Relaxed crystal structures

B2O3 (Imm2), relaxed in HSE06:
{"group": "Imm2", "cell": {"a": 2.486, "b": 7.722, "c": 3.838}, "sites": [["B", "4d", 0, 0.164, 0], ["O", "2a", 0, 0, 0.1375], ["O", "4d", 0, 0.297, 0.2932]]}

B2O3 (Aea2), relaxed in HSE06:
{"group": "Aea2", "cell": {"a": 4.554, "b": 7.791, "c": 4.116}, "sites": [["B", "8b", 0.9127, 0.1631, 0.4335], ["O", "4a", 0, 0, 0.5085], ["O", "8b", 0.1186, 0.2951, 0.5826]]}

B2O3 (Cc), relaxed in HSE06:
{"group": "Cc", "cell": {"a": 7.896, "b": 4.486, "c": 4.744, "beta": 121.67}, "sites": [["B", "4a", 0.3333, 0.0582, 0], ["B", "4a", 0.6712, 0.0969, 0.0102], ["O", "4a", 0.1695, 0.1269, 0.3805], ["O", "4a", 0.4614, 0.0208, 0.3643], ["O", "4a", 0.7645, 0.1209, 0.3845]]}

B2O3 (Cm), relaxed in HSE06:
{"group": "Cm", "cell": {"a": 7.241, "b": 15.193, "c": 4.709, "beta": 117.97}, "sites": [["B", "4b", 0, 0.0819, 0], ["B", "4b", 0.0677, 0.2353, 0.0805], ["B", "4b", 0.3163, 0.3184, 0.5713], ["O", "2a", 0.0514, 0, 0.1263], ["O", "4b", 0.1006, 0.1516, 0.2006], ["O", "4b", 0.1703, 0.3064, 0.2597], ["O", "4b", 0.3566, 0.4026, 0.6868], ["O", "4b", 0.4244, 0.2493, 0.7657]]}
